Relaxed structures from a DFT study of an O vacancy holding one H in amorphous In-Ga-Zn oxide (In:Ga:Zn = 10:1:1)

They can include metastable forms and reference structures, such as a clean host or a free molecule. Learned potentials proposed many of the starting structures, and made any amorphous part.

A periodic cell (Ga6HIn60O104Zn6, charge +1), relaxed in HSE06:
177
Lattice="13.2396 0 0 0 13.2396 0 0 0 13.2396" pbc="T T T"
O 9.729 10.287 0.027
O 4.435 5.236 0.099
In 6.263 9.613 0.447
Zn 9.087 12.137 0.389
In 8.419 3.562 0.492
In 0.804 7.941 0.54
O 9.362 1.672 0.567
O 1.069 3.571 0.556
O 4.965 7.847 0.571
In 2.082 11.467 0.601
O 7.043 11.649 0.629
O 11.388 12.603 0.651
O 6.029 0.962 0.781
O 3.438 2.661 0.94
O 7.898 5.75 0.9
O 1.53 0.377 1.142
O 2.497 6.742 1.15
In 11.131 5.572 1.23
In 2.819 4.66 1.338
In 9.447 8.543 1.32
O 3.849 12.316 1.306
O 6.443 3.66 1.444
O 2.197 9.493 1.431
In 5.902 5.93 1.5
O 0.193 11.101 1.522
O 12.01 1.752 1.705
O 7.522 8.753 1.954
In 12.92 13.084 2.087
O 9.686 3.937 2.205
In 3.709 8.314 2.292
O 5.041 10.106 2.26
In 7.061 13.207 2.284
In 3.025 1.318 2.437
In 0.077 3.247 2.369
O 9.07 12.614 2.411
O 13.228 7.874 2.527
In 9.892 1.769 2.565
O 10.216 6.884 2.627
O 10.608 9.712 2.572
O 12.276 4.879 2.97
Ga 4.269 11.668 3.016
Ga 6.453 2.987 3.164
O 1.924 4.783 3.196
H 7.782 7.691 3.216
In 0.946 9.789 3.167
O 7.8 1.733 3.27
In 8.861 5.394 3.39
O 1.379 2.135 3.536
Zn 6.387 9.424 3.481
O 4.82 2.287 3.573
In 9.457 10.994 3.624
In 11.513 8.236 3.771
O 5.841 12.445 3.834
In 0.923 6.504 3.924
O 2.815 10.746 3.928
O 3.358 13.208 3.869
O 7.827 7.124 4.033
O 2.25 8.122 4.027
O 4.94 8.187 4.095
O 0.203 12.818 4.082
O 10.849 1.435 4.326
O 7.074 4.367 4.323
In 5.674 6.225 4.568
O 12.783 9.819 4.649
O 7.817 10.079 4.575
In 1.902 3.627 4.997
In 5 0.862 5.051
O 12.324 6.749 5.063
In 12.801 1.218 5.197
O 9.661 4.759 5.23
In 11.706 4.764 5.205
In 2.011 12.309 5.222
O 10.35 11.714 5.315
In 3.476 9.249 5.364
O 13.052 3.252 5.48
O 10.352 8.726 5.491
In 9.793 0.418 5.749
O 1.459 5.531 5.804
In 8.399 8.161 5.877
O 4.471 5.154 5.994
O 7.814 13.137 5.962
In 8.063 3.627 6.077
In 7.05 11.286 6.157
O 3.067 2.55 6.259
O 6.553 7.155 6.346
O 5.175 10.325 6.256
In 11.521 10.342 6.277
O 6.203 2.236 6.421
O 3.807 13.154 6.439
O 0.943 0.28 6.629
O 2.435 10.713 6.649
Zn 11.581 7.438 6.842
O 11.579 0.628 6.941
O 9.129 2.08 6.955
In 2.953 6.178 7.001
O 3.731 8.025 7.071
In 4.706 3.455 7.232
O 7.704 9.643 7.272
O 11.58 5.478 7.452
O 12.642 9.023 7.49
In 5.658 8.748 7.644
O 9.586 7.437 7.662
In 7.347 0.897 7.798
In 2.542 1.078 7.812
In 4.2 11.578 7.76
O 7.861 4.701 7.871
Zn 1.244 9.875 7.878
Zn 6.498 6.053 7.968
O 6.336 12.257 8.098
Ga 12.918 13.167 8.102
O 10.551 10.715 8.357
In 10.618 1.942 8.533
In 13.134 4.787 8.599
In 9.681 5.528 8.558
O 0.154 11.413 8.702
O 12.653 2.815 8.764
O 5.087 4.887 8.824
O 1.889 5.563 8.778
In 9.035 9.163 8.797
O 3.578 2.577 8.877
O 6.91 7.755 9.014
O 8.938 0.543 9.232
O 4.894 10.094 9.213
O 3.59 12.964 9.172
O 0.999 0.68 9.28
O 6.511 1.986 9.402
O 2.128 9.169 9.436
In 12.121 9.684 9.52
O 11.688 0.403 9.57
O 9.904 3.603 9.554
O 12.913 7.785 10.019
In 10.195 12.166 9.999
In 6.371 11.312 10.059
In 4.631 1.182 10.231
In 6.515 3.911 10.213
In 3.16 4.208 10.176
O 8.344 10.727 10.184
In 1.669 7.346 10.276
Ga 13.18 1.904 10.361
O 10.332 8.81 10.442
O 12.468 5.109 10.575
O 10.014 6.043 10.585
In 0.675 12.216 10.66
In 6.206 7.521 10.894
O 1.477 2.999 11.033
Ga 10.819 4.221 11.047
O 4.239 7.6 10.998
In 3.435 9.726 10.986
In 7.989 1.073 11.082
O 7.056 5.658 11.099
O 12.004 11.21 11.071
O 6.25 13.108 11.1
O 4.739 3.256 11.224
O 2.311 5.648 11.495
In 11.594 7.32 11.539
O 11.806 2.659 11.566
Zn 9.004 9.589 11.662
O 2.12 11.264 11.786
O 9.539 13.098 11.841
O 0.237 0.663 11.868
O 7.399 2.859 11.955
O 5.175 10.575 11.979
O 3.802 0.811 12.117
In 0.518 4.615 12.108
In 8.662 6.26 12.243
O 2.186 8.234 12.165
O 7.535 8.389 12.217
In 1.956 1.653 12.72
Ga 3.568 6.916 12.691
In 11.2 1.142 12.842
O 10.091 4.537 12.764
O 12.518 8.863 12.773
In 5.238 12.584 12.95
In 5.287 2.712 13.169
O 12.758 6.12 13.181
O 10.214 7.264 13.159
In 11.833 10.703 13.2

A periodic cell (Ga6HIn60O104Zn6, charge +1), relaxed in r2SCAN:
177
Lattice="13.2396 0 0 0 13.2396 0 0 0 13.2396" pbc="T T T"
O 9.65 10.299 0.048
In 11.783 10.677 0.017
O 4.556 5.365 0.165
In 8.579 3.469 0.389
O 4.835 8.062 0.396
In 6.218 9.756 0.419
Zn 9.129 12.212 0.413
In 0.776 7.934 0.54
O 9.431 1.598 0.575
O 1.119 3.575 0.562
In 2.092 11.49 0.628
O 7.067 11.715 0.673
O 11.353 12.593 0.69
O 7.753 5.598 0.767
O 6.024 1.002 0.873
O 3.494 2.705 0.952
O 1.56 0.382 1.148
O 2.496 6.766 1.153
H 6.802 4.49 1.294
In 11.12 5.581 1.263
In 9.364 8.526 1.338
O 3.902 12.279 1.347
In 2.913 4.703 1.352
In 6 6.567 1.415
O 2.163 9.507 1.425
O 6.537 3.541 1.459
O 0.176 11.116 1.534
O 12.046 1.778 1.703
O 7.331 8.48 1.699
In 12.923 13.1 2.106
O 9.627 3.99 2.214
In 3.655 8.353 2.308
In 3.074 1.312 2.428
In 0.138 3.273 2.392
O 5.119 10.051 2.356
O 9.108 12.671 2.448
In 7.071 13.201 2.37
O 13.192 7.867 2.524
O 10.612 9.71 2.509
In 9.929 1.79 2.587
O 10.169 6.905 2.643
O 12.279 4.887 3.002
Ga 4.327 11.622 3.076
O 1.933 4.783 3.193
In 0.915 9.8 3.174
O 7.838 1.737 3.347
Ga 6.472 2.951 3.251
Zn 6.529 9.032 3.432
In 8.797 5.483 3.452
O 1.418 2.121 3.565
O 4.811 2.3 3.555
In 9.514 11.01 3.621
In 11.487 8.248 3.78
In 0.877 6.485 3.94
O 2.829 10.716 3.923
O 3.365 13.187 3.874
O 2.198 8.12 4.035
O 5.86 12.442 3.958
O 7.677 7.097 4.145
O 4.895 8.049 4.097
O 0.198 12.804 4.099
O 6.994 4.377 4.349
O 10.891 1.546 4.362
O 7.824 10.058 4.428
In 5.754 6.223 4.747
O 12.766 9.824 4.665
In 1.979 3.643 5.012
In 4.885 0.925 5.113
O 12.279 6.74 5.077
In 12.845 1.243 5.21
In 11.682 4.727 5.228
In 1.997 12.279 5.224
O 9.619 4.757 5.269
O 10.437 11.767 5.272
In 3.448 9.211 5.377
O 13.109 3.274 5.525
O 10.338 8.77 5.489
In 9.81 0.445 5.727
O 1.44 5.527 5.848
In 8.388 8.124 5.843
O 4.377 5.084 5.913
In 6.965 11.285 5.95
O 7.853 13.104 5.947
In 8.03 3.622 6.113
O 3.168 2.446 6.183
O 5.126 10.308 6.225
In 11.514 10.364 6.312
O 6.209 2.236 6.411
O 6.494 7.143 6.516
O 3.752 13.095 6.463
O 0.939 0.276 6.647
O 2.394 10.685 6.65
Zn 11.544 7.435 6.84
O 11.58 0.641 6.953
O 9.122 2.084 6.962
In 2.967 6.185 7.026
O 3.711 8.043 7.125
In 4.717 3.464 7.242
O 7.693 9.677 7.17
O 11.555 5.451 7.441
O 12.628 8.99 7.494
O 9.569 7.415 7.64
In 5.673 8.79 7.657
In 7.348 0.84 7.767
In 2.538 1.053 7.833
In 4.166 11.542 7.78
Zn 1.194 9.856 7.858
O 7.791 4.662 7.969
Zn 6.525 6.114 8.143
O 6.288 12.244 8.072
Ga 12.907 13.162 8.11
O 10.533 10.696 8.346
In 10.622 1.932 8.527
In 9.669 5.507 8.545
In 13.154 4.79 8.558
O 0.115 11.406 8.695
O 12.664 2.81 8.752
O 5.03 4.937 8.808
O 1.898 5.579 8.807
In 8.964 9.155 8.778
O 3.56 2.589 8.859
O 6.991 7.885 9.077
O 8.947 0.509 9.198
O 4.87 10.081 9.236
O 3.587 12.946 9.221
O 1.001 0.662 9.305
O 6.52 1.977 9.362
O 2.054 9.237 9.455
In 12.099 9.66 9.529
O 11.695 0.405 9.601
O 9.873 3.571 9.579
O 12.89 7.76 10.012
In 6.356 11.348 10.046
In 10.195 12.138 9.993
In 6.58 3.914 10.131
In 4.642 1.202 10.216
In 3.182 4.252 10.169
O 8.334 10.751 10.183
In 1.664 7.36 10.254
Ga 13.199 1.912 10.352
O 10.295 8.799 10.442
O 12.492 5.117 10.549
O 10.026 6.03 10.564
In 0.644 12.194 10.675
O 4.16 7.587 10.898
In 6.143 7.58 10.906
In 8.026 1.073 11.037
O 1.5 2.998 11.021
Ga 10.854 4.226 11.018
O 7.049 5.705 10.965
In 3.405 9.758 10.987
O 11.981 11.193 11.099
O 6.263 13.15 11.117
O 4.785 3.302 11.181
O 2.321 5.648 11.546
In 11.571 7.31 11.548
O 11.859 2.694 11.573
Zn 8.982 9.602 11.658
O 2.138 11.312 11.806
O 9.574 13.109 11.833
O 0.215 0.665 11.901
O 7.412 2.855 11.941
O 5.174 10.652 11.954
In 0.507 4.603 12.116
O 3.849 0.896 12.152
In 8.632 6.264 12.175
O 2.144 8.257 12.152
O 7.532 8.37 12.196
Ga 3.515 6.925 12.647
In 1.955 1.692 12.736
O 10.145 4.547 12.741
In 11.293 1.106 12.806
O 12.476 8.852 12.777
In 5.253 12.65 12.974
In 5.298 2.696 13.109
O 12.745 6.117 13.192
O 10.162 7.233 13.179

A periodic cell (Ga6HIn60O104Zn6, charge +1), relaxed in HSE06:
177
Lattice="13.2396 0 0 0 13.2396 0 0 0 13.2396" pbc="T T T"
O 9.68 10.28 0.05
O 4.512 5.375 0.166
In 8.567 3.476 0.373
In 6.199 9.725 0.428
Zn 9.108 12.166 0.397
O 4.839 8.038 0.462
O 9.44 1.624 0.59
O 1.129 3.592 0.553
In 0.782 7.943 0.555
In 2.081 11.479 0.615
O 7.043 11.686 0.638
O 7.684 5.562 0.682
O 11.389 12.602 0.67
O 6.021 0.969 0.828
O 3.49 2.709 0.969
O 1.575 0.394 1.148
H 6.778 4.46 1.236
O 2.481 6.776 1.167
In 11.111 5.579 1.252
In 9.36 8.515 1.348
O 3.89 12.24 1.305
O 6.516 3.52 1.442
In 2.911 4.716 1.363
O 2.158 9.512 1.441
In 5.966 6.506 1.5
O 0.185 11.13 1.537
O 12.049 1.779 1.709
O 7.345 8.499 1.712
In 12.942 13.114 2.094
O 9.577 3.999 2.209
In 3.659 8.37 2.325
In 7.074 13.201 2.32
In 3.06 1.345 2.45
In 0.135 3.279 2.365
O 5.112 10.057 2.355
O 9.079 12.622 2.412
O 13.201 7.878 2.539
In 9.921 1.832 2.592
O 10.176 6.887 2.638
O 10.556 9.684 2.557
O 12.24 4.849 2.965
Ga 4.318 11.63 3.041
Ga 6.488 2.966 3.247
O 1.917 4.806 3.188
In 0.915 9.813 3.182
O 7.832 1.724 3.305
Zn 6.53 9.056 3.436
O 1.424 2.16 3.54
In 8.819 5.478 3.487
O 4.839 2.292 3.579
In 9.479 11.013 3.627
In 11.485 8.24 3.779
In 0.913 6.522 3.939
O 2.823 10.745 3.928
O 5.861 12.458 3.886
O 3.382 13.199 3.85
O 2.206 8.159 4.046
O 4.892 8.097 4.125
O 0.223 12.844 4.086
O 7.724 7.082 4.192
O 10.863 1.459 4.343
O 7.031 4.354 4.372
O 7.819 10.064 4.467
O 12.739 9.838 4.643
In 5.763 6.245 4.708
In 1.931 3.655 5.003
In 4.979 0.869 5.069
O 12.306 6.734 5.053
In 12.812 1.23 5.218
In 11.705 4.747 5.206
In 2.021 12.32 5.217
O 9.661 4.706 5.254
O 10.374 11.726 5.311
In 3.465 9.251 5.378
O 13.078 3.26 5.486
O 10.358 8.708 5.522
In 9.796 0.421 5.748
O 1.456 5.547 5.817
O 4.419 5.124 5.941
In 8.392 8.107 5.882
In 7.018 11.259 6.025
O 7.827 13.106 5.956
In 8.054 3.62 6.122
O 3.076 2.536 6.249
O 5.149 10.334 6.248
In 11.497 10.334 6.304
O 6.196 2.228 6.427
O 3.778 13.158 6.439
O 6.474 7.165 6.51
O 0.939 0.282 6.643
O 2.417 10.728 6.65
Zn 11.565 7.434 6.839
O 11.578 0.633 6.948
O 9.119 2.063 6.968
In 2.966 6.195 7.002
O 3.69 8.056 7.107
In 4.702 3.468 7.222
O 7.71 9.657 7.2
O 11.584 5.473 7.451
O 12.636 9.011 7.499
O 9.561 7.416 7.679
In 5.645 8.787 7.66
In 7.341 0.854 7.78
In 2.53 1.087 7.821
In 4.189 11.59 7.757
O 7.845 4.689 7.923
Zn 1.225 9.886 7.874
Zn 6.543 6.102 8.118
O 6.311 12.248 8.085
Ga 12.914 13.163 8.112
O 10.53 10.692 8.364
In 10.624 1.927 8.537
In 13.153 4.777 8.576
In 9.694 5.516 8.565
O 0.126 11.41 8.712
O 12.671 2.803 8.752
O 5.059 4.904 8.811
O 1.894 5.575 8.779
In 8.968 9.15 8.802
O 3.575 2.591 8.875
O 6.949 7.893 9.07
O 8.938 0.516 9.212
O 4.855 10.114 9.217
O 3.589 12.982 9.178
O 0.997 0.67 9.299
O 6.517 1.973 9.382
O 2.078 9.198 9.452
In 12.093 9.665 9.524
O 11.682 0.387 9.579
O 9.923 3.592 9.557
In 6.352 11.326 10.044
In 10.188 12.143 9.995
O 12.886 7.784 10.053
In 4.633 1.2 10.212
In 6.544 3.898 10.162
In 3.179 4.243 10.16
O 8.325 10.743 10.192
In 1.647 7.357 10.267
Ga 13.208 1.92 10.361
O 10.297 8.805 10.451
O 12.518 5.088 10.558
O 10.057 6.029 10.587
In 0.639 12.206 10.676
O 7.108 5.696 10.887
In 6.159 7.542 10.901
In 7.998 1.046 11.04
O 1.499 3.006 11.037
Ga 10.873 4.223 11.027
O 4.191 7.613 10.952
In 3.406 9.745 10.981
O 11.986 11.193 11.094
O 6.241 13.125 11.1
O 4.771 3.305 11.207
O 2.326 5.661 11.502
O 11.827 2.651 11.554
In 11.563 7.337 11.576
Zn 8.971 9.59 11.67
O 2.12 11.296 11.797
O 9.551 13.102 11.836
O 0.238 0.67 11.89
O 7.416 2.831 11.935
O 5.162 10.625 11.95
O 3.846 0.899 12.143
In 0.542 4.638 12.121
In 8.633 6.256 12.171
O 2.143 8.246 12.16
O 7.53 8.346 12.186
In 1.958 1.692 12.736
O 10.155 4.535 12.75
Ga 3.526 6.941 12.675
In 11.267 1.112 12.819
O 12.469 8.855 12.823
In 5.239 12.619 12.953
In 5.276 2.659 13.115
O 12.738 6.124 13.186
O 10.145 7.227 13.187
In 11.793 10.694 13.235
